Relaxed structures from a DFT study of a vacancy of C next to interstitial H in SiC (P63mc)

They can include metastable forms and reference structures, such as a clean host or a free molecule. Learned potentials proposed many of the starting structures, and made any amorphous part.

A periodic cell (C199HSi200, charge +3), relaxed in r2SCAN:
400
Lattice="15.3894 0 0 -7.6947 13.3276 0 0 0 20.1543" pbc="T T T"
C 0 0 1.889
C 3.077 -0.001 1.889
C 12.312 -0.001 1.889
C -1.538 2.666 1.888
C 1.537 2.666 1.888
C 4.608 2.668 1.882
C 7.694 2.665 1.909
C 10.781 2.668 1.882
C -3.076 5.332 1.886
C 0 5.332 1.888
C 3.076 5.332 1.886
C 6.149 5.337 1.882
C 9.24 5.337 1.882
C -4.616 7.997 1.888
C -1.539 7.997 1.888
C 1.538 7.997 1.888
C 4.615 7.997 1.888
C 7.694 7.997 1.889
C -6.156 10.662 1.889
C -3.078 10.661 1.888
C 0 10.661 1.887
C 3.078 10.661 1.888
C 6.156 10.662 1.889
C -1.542 13.319 1.882
C 1.541 13.319 1.882
Si 0 1.775 2.513
Si 3.067 1.773 2.511
Si 6.124 1.758 2.461
Si 9.265 1.758 2.461
Si 12.322 1.773 2.511
Si -1.536 4.443 2.513
Si 1.536 4.443 2.513
Si 4.608 4.447 2.503
Si 10.781 4.447 2.503
Si 7.694 4.477 2.46
Si -3.076 7.11 2.513
Si 0 7.108 2.515
Si 3.075 7.11 2.513
Si 6.153 7.118 2.511
Si 9.235 7.118 2.511
Si -4.618 9.775 2.514
Si -1.54 9.771 2.513
Si 1.54 9.771 2.513
Si 4.618 9.775 2.514
Si 7.694 9.776 2.516
Si -6.159 12.437 2.516
Si -3.086 12.432 2.511
Si 0 12.43 2.505
Si 3.086 12.432 2.511
Si 6.158 12.437 2.516
C 0 1.776 4.414
C 3.079 1.777 4.414
C 6.138 1.767 4.406
C 9.251 1.767 4.406
C 12.309 1.777 4.414
C -1.538 4.442 4.414
C 1.538 4.442 4.414
C 4.613 4.444 4.409
C 10.776 4.444 4.409
C 7.694 4.462 4.408
C -3.078 7.109 4.414
C 0 7.108 4.414
C 3.077 7.109 4.414
C 6.156 7.105 4.415
C 9.233 7.105 4.415
C -4.618 9.774 4.414
C -1.539 9.774 4.414
C 1.539 9.774 4.414
C 4.617 9.774 4.414
C 7.694 9.771 4.416
C -6.155 12.439 4.416
C -3.077 12.441 4.415
C 0 12.438 4.41
C 3.076 12.441 4.415
C 6.155 12.439 4.416
Si 7.694 2.664 4.571
Si -1.534 2.667 5.03
Si 1.534 2.667 5.03
Si 4.599 2.679 5.017
Si 10.79 2.679 5.017
Si -3.067 5.337 5.03
Si 0 5.334 5.034
Si 3.066 5.337 5.03
Si 6.135 5.338 5.017
Si 9.254 5.338 5.017
Si -4.613 8 5.03
Si -1.537 7.997 5.035
Si 1.536 7.997 5.035
Si 4.613 8 5.03
Si 7.694 7.999 5.036
Si -6.157 10.662 5.037
Si -3.079 10.658 5.032
Si 0 10.652 5.032
Si 3.078 10.658 5.032
Si 6.156 10.662 5.037
Si -7.695 13.326 5.036
Si -4.62 13.325 5.036
Si -1.537 13.306 5.023
Si 1.536 13.306 5.023
Si 4.619 13.325 5.036
C 3.079 0.001 6.928
C 6.153 0.018 6.918
C 9.236 0.018 6.918
C 12.31 0.001 6.928
C 1.537 2.66 6.923
C 4.622 2.654 6.916
C 10.767 2.654 6.916
C 13.852 2.66 6.923
C -3.077 5.331 6.926
C 0 5.331 6.926
C 3.076 5.331 6.926
C 6.173 5.323 6.915
C 9.216 5.323 6.915
C -1.539 7.998 6.926
C 1.539 7.998 6.926
C 4.621 7.999 6.924
C 7.694 7.991 6.928
C 10.768 7.999 6.924
C -6.157 10.662 6.927
C -3.081 10.666 6.924
C 0 10.665 6.926
C 3.08 10.666 6.924
C 6.156 10.662 6.927
C -7.695 13.326 6.927
H 7.694 2.473 7.158
Si 7.694 0.741 7.622
Si 1.534 0.883 7.564
Si 4.601 0.876 7.576
Si 10.788 0.876 7.576
Si 13.855 0.883 7.564
Si 0 3.559 7.564
Si 3.041 3.567 7.571
Si 12.348 3.567 7.571
Si -1.531 6.225 7.562
Si 1.531 6.225 7.562
Si 4.586 6.241 7.571
Si 7.694 6.237 7.579
Si 10.803 6.241 7.571
Si -3.072 8.885 7.564
Si 0 8.881 7.562
Si 3.072 8.885 7.564
Si 6.158 8.891 7.564
Si 9.231 8.891 7.564
Si -4.623 11.549 7.563
Si -1.541 11.528 7.568
Si 1.54 11.528 7.568
Si 4.622 11.549 7.563
Si 7.694 11.55 7.562
Si 5.941 3.67 7.652
Si 9.448 3.67 7.652
C 1.538 0.888 9.455
C 4.614 0.887 9.458
C 7.694 0.889 9.458
C 10.775 0.887 9.458
C 13.851 0.888 9.455
C 0 3.555 9.454
C 3.076 3.554 9.456
C 6.151 3.556 9.459
C 9.238 3.556 9.459
C 12.313 3.554 9.456
C -1.539 6.22 9.454
C 1.539 6.22 9.454
C 4.616 6.221 9.456
C 7.694 6.222 9.46
C 10.773 6.221 9.456
C -3.077 8.886 9.454
C 0 8.887 9.454
C 3.077 8.886 9.454
C 6.155 8.886 9.455
C 9.234 8.886 9.455
C -4.618 11.55 9.455
C -1.539 11.553 9.454
C 1.539 11.553 9.454
C 4.617 11.55 9.455
C 7.694 11.551 9.455
Si 4.591 2.649 10.102
Si 10.798 2.649 10.102
Si -1.532 2.661 10.087
Si 1.531 2.661 10.087
Si 7.694 2.662 10.09
Si -3.072 5.335 10.09
Si 0 5.332 10.085
Si 3.071 5.335 10.09
Si 6.156 5.36 10.102
Si 9.233 5.36 10.102
Si -4.616 8.006 10.086
Si -1.538 7.998 10.084
Si 1.538 7.998 10.084
Si 4.616 8.006 10.086
Si 7.694 8.011 10.088
Si -6.158 10.664 10.084
Si -3.083 10.66 10.085
Si 0 10.658 10.087
Si 3.083 10.66 10.085
Si 6.158 10.664 10.084
Si -4.628 13.321 10.087
Si -1.558 13.317 10.097
Si 1.557 13.317 10.097
Si 4.628 13.321 10.087
Si 7.694 13.325 10.084
C 0 0 11.968
C 3.077 0 11.969
C 6.156 0.001 11.969
C 9.233 0.001 11.969
C 12.312 0 11.969
C -1.539 2.666 11.968
C 1.538 2.666 11.968
C 4.617 2.666 11.971
C 7.694 2.668 11.957
C 10.772 2.666 11.971
C -3.078 5.332 11.969
C 0 5.332 11.967
C 3.077 5.332 11.969
C 6.155 5.331 11.971
C 9.234 5.331 11.971
C -4.617 7.997 11.968
C -1.539 7.997 11.967
C 1.538 7.997 11.967
C 4.616 7.997 11.968
C 7.694 7.997 11.969
C -6.156 10.662 11.968
C -3.078 10.663 11.967
C 0 10.663 11.968
C 3.077 10.663 11.967
C 6.155 10.662 11.968
Si 0 1.775 12.603
Si 3.072 1.774 12.606
Si 6.153 1.775 12.605
Si 9.236 1.775 12.605
Si 12.317 1.774 12.606
Si -1.537 4.443 12.603
Si 1.536 4.443 12.603
Si 4.611 4.446 12.606
Si 7.694 4.447 12.606
Si 10.777 4.446 12.606
Si -3.076 7.111 12.603
Si 0 7.109 12.602
Si 3.076 7.111 12.603
Si 6.154 7.115 12.606
Si 9.234 7.115 12.606
Si -4.618 9.775 12.603
Si -1.54 9.773 12.602
Si 1.539 9.773 12.602
Si 4.617 9.775 12.603
Si 7.694 9.777 12.603
Si -6.158 12.438 12.603
Si -3.082 12.436 12.605
Si 0 12.435 12.605
Si 3.082 12.436 12.605
Si 6.158 12.438 12.603
C 0 1.777 14.494
C 3.078 1.777 14.494
C 6.157 1.778 14.492
C 9.232 1.778 14.492
C 12.311 1.777 14.494
C -1.539 4.443 14.493
C 1.538 4.443 14.493
C 4.616 4.443 14.493
C 7.694 4.442 14.492
C 10.773 4.443 14.494
C -3.078 7.109 14.493
C 0 7.108 14.493
C 3.077 7.109 14.493
C 6.155 7.108 14.494
C 9.233 7.108 14.494
C -4.617 9.774 14.493
C -1.539 9.774 14.493
C 1.539 9.774 14.493
C 4.617 9.774 14.493
C 7.694 9.774 14.494
C -6.156 12.439 14.494
C -3.078 12.44 14.494
C 0 12.439 14.493
C 3.077 12.44 14.494
C 6.156 12.439 14.494
Si 0 0 15.118
Si 3.076 -0.001 15.118
Si 6.155 -0.001 15.117
Si 9.233 -0.001 15.117
Si 12.312 -0.001 15.118
Si -1.538 2.666 15.118
Si 1.537 2.666 15.118
Si 4.615 2.666 15.117
Si 7.694 2.666 15.118
Si 10.774 2.666 15.117
Si -3.076 5.333 15.117
Si 0 5.332 15.118
Si 3.076 5.333 15.117
Si 6.154 5.332 15.118
Si 9.235 5.332 15.118
Si -4.616 7.998 15.118
Si -1.539 7.997 15.117
Si 1.538 7.997 15.117
Si 4.615 7.998 15.118
Si 7.694 7.999 15.118
Si -6.156 10.662 15.118
Si -3.078 10.661 15.117
Si 0 10.66 15.117
Si 3.078 10.661 15.117
Si 6.155 10.662 15.118
C 0 0 17.006
C 3.077 0 17.005
C 6.156 0 17.005
C 9.233 0 17.005
C 12.312 0 17.005
C -1.539 2.665 17.005
C 1.538 2.665 17.005
C 4.617 2.666 17.005
C 7.694 2.666 17.005
C 10.772 2.666 17.005
C -3.078 5.332 17.005
C 0 5.331 17.005
C 3.077 5.332 17.005
C 6.155 5.331 17.005
C 9.233 5.331 17.005
C -4.617 7.997 17.005
C -1.539 7.997 17.005
C 1.539 7.997 17.005
C 4.617 7.997 17.005
C 7.694 7.997 17.005
C -6.156 10.662 17.006
C -3.079 10.662 17.005
C 0 10.662 17.004
C 3.078 10.662 17.005
C 6.156 10.662 17.006
Si 1.538 0.888 17.634
Si 4.615 0.887 17.63
Si 7.694 0.888 17.629
Si 10.774 0.887 17.63
Si 13.851 0.888 17.634
Si 0 3.555 17.633
Si 3.075 3.555 17.631
Si 6.155 3.555 17.629
Si 9.234 3.555 17.629
Si 12.314 3.555 17.631
Si -1.538 6.22 17.633
Si 1.538 6.22 17.633
Si 4.615 6.221 17.631
Si 7.694 6.222 17.63
Si 10.774 6.221 17.631
Si -3.078 8.885 17.633
Si 0 8.884 17.633
Si 3.077 8.885 17.633
Si 6.155 8.886 17.634
Si 9.234 8.886 17.634
Si -1.54 11.549 17.631
Si 1.539 11.549 17.631
Si -4.618 11.55 17.634
Si 4.617 11.55 17.634
Si 7.694 11.551 17.634
C 1.538 0.889 19.531
C 4.615 0.888 19.529
C 7.694 0.888 19.532
C 10.773 0.888 19.529
C 13.851 0.889 19.531
C 0 3.554 19.531
C 3.076 3.555 19.529
C 6.155 3.554 19.532
C 9.234 3.554 19.532
C 12.313 3.555 19.529
C -1.539 6.22 19.53
C 1.538 6.22 19.53
C 4.615 6.221 19.529
C 7.694 6.221 19.529
C 10.774 6.221 19.529
C -3.078 8.885 19.531
C 0 8.885 19.53
C 3.077 8.885 19.531
C 6.155 8.885 19.531
C 9.234 8.885 19.531
C -1.539 11.548 19.528
C 1.539 11.548 19.528
C -4.617 11.55 19.531
C 4.617 11.55 19.531
C 7.694 11.551 19.531
Si 0 -0.001 20.15
Si -1.537 2.665 20.148
Si 1.536 2.665 20.148
Si 4.61 2.665 20.136
Si 7.694 2.665 20.132
Si 10.779 2.665 20.136
Si -3.075 5.333 20.146
Si 0 5.331 20.149
Si 3.075 5.333 20.146
Si 6.152 5.337 20.136
Si 9.237 5.337 20.136
Si -4.617 7.999 20.148
Si -1.539 7.997 20.149
Si 1.538 7.997 20.149
Si 4.616 7.999 20.148
Si 7.694 8 20.148
Si -3.08 10.661 20.148
Si 0 10.659 20.146
Si 3.079 10.661 20.148
Si -4.62 13.326 20.148
Si -1.543 13.322 20.137
Si 1.542 13.322 20.137
Si 4.62 13.326 20.148
Si -6.157 10.663 20.15
Si 6.156 10.663 20.15

A periodic cell (C199HSi200, charge +1), relaxed in r2SCAN:
400
Lattice="15.3894 0 0 -7.6947 13.3276 0 0 0 20.1543" pbc="T T T"
Si 10.769 2.668 -0.001
Si -0.004 5.335 0
Si 3.075 5.333 -0.001
Si 6.153 5.333 -0.001
Si 1.536 7.999 0.001
Si 4.613 7.998 -0.001
Si 3.072 10.663 0
C 3.06 0.015 1.863
C 6.159 0.01 1.868
C 9.227 0.002 1.89
C 12.304 0.003 1.888
C 15.379 0.006 1.882
C 1.53 2.674 1.885
C 4.613 2.669 1.887
C 7.691 2.668 1.89
C 10.768 2.668 1.89
C 13.844 2.671 1.888
C -0.007 5.339 1.892
C 3.074 5.334 1.89
C 6.153 5.333 1.89
C 9.23 5.333 1.89
C 12.307 5.335 1.89
C -1.547 8.006 1.896
C 1.533 8 1.893
C 4.612 7.998 1.89
C 7.69 7.998 1.887
C 10.766 7.989 1.868
C -3.095 10.672 1.875
C -0.013 10.665 1.896
C 3.068 10.664 1.892
C 6.144 10.666 1.885
C 9.212 10.67 1.863
Si -0.007 1.783 2.514
Si 3.069 1.79 2.507
Si 6.153 1.781 2.516
Si 9.23 1.779 2.519
Si 12.306 1.78 2.518
Si -1.544 4.447 2.519
Si 4.614 4.446 2.518
Si 7.692 4.444 2.52
Si 10.769 4.445 2.519
Si 1.533 4.45 2.518
Si -3.085 7.111 2.515
Si -0.006 7.115 2.523
Si 3.074 7.111 2.52
Si 6.151 7.109 2.518
Si 9.229 7.109 2.516
Si -4.652 9.765 2.455
Si -1.556 9.783 2.508
Si 1.53 9.776 2.523
Si 4.607 9.775 2.518
Si 7.679 9.775 2.507
Si -6.167 12.446 2.497
Si -0.006 12.444 2.515
Si 3.071 12.441 2.519
Si 6.147 12.443 2.514
Si -3.088 12.474 2.455
C -4.676 9.758 4.333
C -3.094 12.498 4.333
C -0.006 1.782 4.412
C 3.068 1.792 4.406
C 6.153 1.771 4.419
C 9.231 1.776 4.417
C 12.308 1.779 4.415
C -1.543 4.449 4.416
C 4.616 4.443 4.416
C 7.695 4.442 4.418
C 10.772 4.445 4.417
C 1.532 4.453 4.415
C -3.083 7.116 4.415
C -0.014 7.125 4.423
C 3.074 7.11 4.417
C 6.155 7.109 4.416
C 9.237 7.114 4.419
C 1.517 9.777 4.423
C 4.605 9.774 4.415
C 7.676 9.775 4.406
C -6.165 12.444 4.4
C -0.009 12.439 4.415
C 3.071 12.44 4.416
C 6.148 12.441 4.412
C -1.591 9.804 4.452
Si -3.186 10.725 4.793
Si 3.062 0.021 5.003
Si 9.229 0 5.038
Si 12.305 0.003 5.036
Si 15.379 0.006 5.029
Si 1.53 2.676 5.032
Si 4.615 2.666 5.036
Si 7.693 2.663 5.038
Si 10.77 2.667 5.037
Si 13.845 2.67 5.036
Si -3.08 5.335 5.038
Si -0.006 5.34 5.039
Si 3.077 5.332 5.038
Si 6.156 5.331 5.038
Si 9.235 5.334 5.038
Si -4.612 8.01 5.029
Si 1.536 7.998 5.043
Si 4.615 7.997 5.038
Si 7.693 7.998 5.036
Si 3.067 10.663 5.039
Si 6.143 10.664 5.032
Si 9.207 10.666 5.003
Si -1.548 13.317 5.029
Si -1.557 8.006 5.051
Si -0.017 10.673 5.051
H -3.694 11.018 6.217
C -0.002 0.001 6.922
C 3.085 0.002 6.906
C 12.309 0 6.927
C 7.689 2.648 6.928
C -1.54 2.668 6.927
C 1.542 2.665 6.924
C 4.622 2.652 6.927
C 10.773 2.666 6.927
C -3.071 5.34 6.929
C 0.006 5.331 6.929
C 3.086 5.324 6.928
C 6.163 5.327 6.928
C 9.246 5.345 6.928
C -1.513 7.999 6.941
C 1.557 7.986 6.932
C 4.627 7.993 6.928
C 7.709 7.999 6.927
C -4.567 8.073 6.928
C 0.011 10.639 6.941
C 3.081 10.657 6.929
C 6.158 10.66 6.924
C 9.235 10.655 6.906
C -1.58 13.246 6.929
C 1.535 13.318 6.929
Si 1.526 0.895 7.558
Si 4.622 0.877 7.563
Si 7.686 0.856 7.563
Si 10.77 0.888 7.56
Si 13.845 0.892 7.558
Si 3.085 3.549 7.559
Si 6.158 3.549 7.559
Si -0.001 3.553 7.561
Si 9.237 3.552 7.561
Si 12.31 3.557 7.56
Si -1.531 6.214 7.571
Si 1.55 6.211 7.563
Si 4.624 6.215 7.56
Si 7.7 6.22 7.559
Si 10.796 6.244 7.563
Si 0.033 8.866 7.573
Si 3.091 8.879 7.563
Si 6.164 8.882 7.559
Si 9.246 8.886 7.563
Si 1.548 11.547 7.571
Si -4.702 11.6 7.554
Si 4.618 11.552 7.561
Si 7.682 11.559 7.558
Si -2.985 8.916 7.659
Si -1.519 11.455 7.659
C 1.545 0.883 9.449
C -4.597 11.539 9.427
C 7.703 11.548 9.449
C 4.625 0.882 9.454
C 7.695 0.88 9.455
C 10.774 0.887 9.455
C 13.854 0.887 9.452
C 0.005 3.55 9.454
C 3.083 3.549 9.453
C 6.159 3.551 9.453
C 9.236 3.553 9.454
C 12.314 3.554 9.455
C -1.53 6.215 9.462
C 1.546 6.214 9.457
C 4.623 6.216 9.454
C 7.7 6.218 9.453
C 10.78 6.223 9.455
C -3.059 8.867 9.516
C 0.012 8.878 9.467
C 3.086 8.881 9.457
C 6.163 8.883 9.453
C 9.244 8.881 9.454
C -1.514 11.544 9.516
C 1.547 11.545 9.462
C 4.623 11.549 9.454
Si 0.002 -0.001 10.078
Si 3.089 0.005 10.076
Si 6.165 0.002 10.098
Si 12.314 -0.001 10.079
Si -1.537 2.664 10.079
Si 1.544 2.664 10.078
Si 4.623 2.665 10.079
Si 7.698 2.663 10.077
Si 10.775 2.664 10.079
Si -3.072 5.329 10.083
Si 0.009 5.325 10.083
Si 3.085 5.327 10.08
Si 6.161 5.328 10.078
Si 9.237 5.33 10.077
Si -1.515 7.981 10.109
Si 1.552 7.989 10.087
Si 4.624 7.992 10.08
Si 7.698 7.992 10.079
Si 10.775 7.988 10.098
Si 0.025 10.649 10.109
Si -3.061 10.652 10.107
Si 3.088 10.657 10.083
Si 6.16 10.658 10.078
Si 9.235 10.65 10.076
Si 1.543 13.324 10.083
C 6.159 0 11.978
C 12.314 -0.001 11.966
C -1.537 2.664 11.966
C 1.542 2.662 11.965
C 4.621 2.663 11.966
C 7.698 2.663 11.965
C 10.775 2.664 11.967
C -3.074 5.33 11.969
C 0.005 5.328 11.97
C 3.083 5.328 11.967
C 6.16 5.329 11.966
C 9.238 5.33 11.965
C -4.615 7.994 11.978
C -1.528 7.991 11.986
C 1.547 7.992 11.973
C 4.622 7.994 11.967
C 7.699 7.995 11.966
C -6.148 10.662 11.961
C -3.077 10.662 11.982
C 0.011 10.655 11.986
C 3.083 10.659 11.97
C 6.161 10.661 11.965
C -7.692 13.326 11.964
C -4.612 13.321 11.961
C 1.542 13.325 11.969
Si 0.002 1.776 12.597
Si 3.081 1.776 12.595
Si 6.16 1.778 12.603
Si 9.237 1.776 12.599
Si 12.314 1.776 12.598
Si -1.535 4.441 12.6
Si 1.544 4.44 12.599
Si 4.621 4.441 12.598
Si 7.698 4.441 12.597
Si 10.775 4.441 12.599
Si -3.074 7.104 12.606
Si 0.01 7.102 12.61
Si 3.085 7.104 12.601
Si 6.16 7.106 12.598
Si 9.235 7.104 12.603
Si -4.616 9.77 12.606
Si -1.532 9.77 12.611
Si 1.549 9.768 12.61
Si 4.622 9.771 12.599
Si 7.697 9.771 12.595
Si -6.154 12.438 12.595
Si -3.074 12.44 12.606
Si 0.006 12.437 12.606
Si 3.082 12.437 12.6
Si 6.157 12.438 12.597
C 0.001 1.777 14.49
C 3.079 1.776 14.489
C 6.157 1.778 14.495
C 9.235 1.776 14.493
C 12.312 1.777 14.492
C -1.537 4.442 14.494
C 1.541 4.442 14.493
C 4.618 4.442 14.492
C 7.696 4.442 14.491
C 10.774 4.442 14.493
C -3.076 7.107 14.498
C 0.004 7.106 14.5
C 3.081 7.106 14.495
C 6.157 7.107 14.492
C 9.234 7.106 14.495
C -4.617 9.773 14.496
C -1.538 9.773 14.5
C 1.543 9.771 14.5
C 4.619 9.772 14.493
C 7.696 9.773 14.489
C -6.155 12.439 14.488
C -3.077 12.44 14.496
C 0.002 12.438 14.498
C 3.079 12.438 14.494
C 6.156 12.439 14.49
Si -0.001 0 15.112
Si 3.077 0.001 15.114
Si 6.157 0.001 15.117
Si 9.236 0 15.118
Si 12.312 0 15.115
Si -1.539 2.665 15.115
Si 1.539 2.666 15.114
Si 4.618 2.666 15.115
Si 7.696 2.666 15.116
Si 10.773 2.665 15.116
Si -3.077 5.329 15.118
Si 0.002 5.329 15.119
Si 3.08 5.33 15.117
Si 6.157 5.33 15.115
Si 9.234 5.329 15.116
Si -4.617 7.995 15.117
Si -1.537 7.995 15.12
Si 1.543 7.994 15.122
Si 4.619 7.996 15.117
Si 7.695 7.996 15.115
Si -6.157 10.662 15.114
Si -3.078 10.662 15.118
Si 0.003 10.661 15.12
Si 3.08 10.661 15.119
Si 6.156 10.662 15.114
C 3.075 0.003 17.001
C 6.155 0.002 17.004
C 9.233 0 17.006
C 12.31 0.001 17.004
C 15.386 0.002 16.999
C -1.54 2.667 17.004
C 1.537 2.668 17.002
C 4.615 2.668 17.003
C 7.694 2.667 17.004
C 10.771 2.666 17.005
C -3.078 5.331 17.006
C -0.001 5.332 17.008
C 3.077 5.332 17.006
C 6.155 5.332 17.004
C 9.232 5.331 17.004
C -1.539 7.997 17.007
C 1.539 7.997 17.01
C 4.615 7.997 17.006
C 7.692 7.997 17.003
C 10.771 7.996 17.004
C -3.08 10.663 17.004
C -0.001 10.662 17.007
C 3.076 10.663 17.008
C 6.153 10.663 17.002
C 9.23 10.664 17.001
Si 1.534 0.892 17.628
Si 4.615 0.891 17.629
Si 7.695 0.891 17.631
Si 10.771 0.89 17.635
Si 13.847 0.89 17.632
Si -0.002 3.556 17.635
Si 3.076 3.556 17.634
Si 6.155 3.555 17.633
Si 9.232 3.555 17.635
Si 12.31 3.555 17.635
Si -1.54 6.221 17.637
Si 1.538 6.22 17.638
Si 4.616 6.22 17.635
Si 7.693 6.22 17.633
Si 10.771 6.218 17.631
Si -3.079 8.885 17.631
Si -0.001 8.886 17.637
Si 3.077 8.886 17.638
Si 6.154 8.886 17.634
Si 9.23 8.886 17.629
Si -4.621 11.553 17.627
Si -1.54 11.552 17.631
Si 1.537 11.552 17.637
Si 4.614 11.552 17.635
Si 7.689 11.554 17.628
C 1.529 0.895 19.521
C 4.613 0.892 19.524
C 7.695 0.893 19.525
C 10.768 0.891 19.531
C 13.844 0.892 19.528
C -0.005 3.559 19.531
C 3.074 3.557 19.53
C 6.153 3.556 19.53
C 9.23 3.556 19.531
C 12.308 3.557 19.531
C -1.543 6.224 19.534
C 1.536 6.222 19.534
C 4.614 6.221 19.532
C 7.692 6.221 19.53
C 10.769 6.217 19.525
C -3.082 8.887 19.526
C -0.004 8.887 19.534
C 3.074 8.887 19.534
C 6.152 8.887 19.53
C 9.228 8.887 19.524
C -4.625 11.555 19.521
C -1.543 11.554 19.526
C 1.533 11.552 19.534
C 4.61 11.553 19.531
C 7.684 11.556 19.521
Si 3.067 0.009 20.132
Si 6.157 0.007 20.137
Si 15.381 0.005 20.145
Si 1.533 2.671 20.149
Si 4.614 2.669 20.149
Si 7.69 7.998 20.149
Si 10.767 7.992 20.137
Si -3.085 10.666 20.135
Si 6.148 10.665 20.149
Si 9.22 10.668 20.132
Si 9.23 0.003 20.152
Si 12.306 0.003 20.152
Si 7.692 2.668 20.152
Si 13.846 2.669 20.152
Si 9.23 5.332 20.152
Si 12.307 5.333 20.152
Si -1.544 8.001 20.152
Si -0.007 10.664 20.152
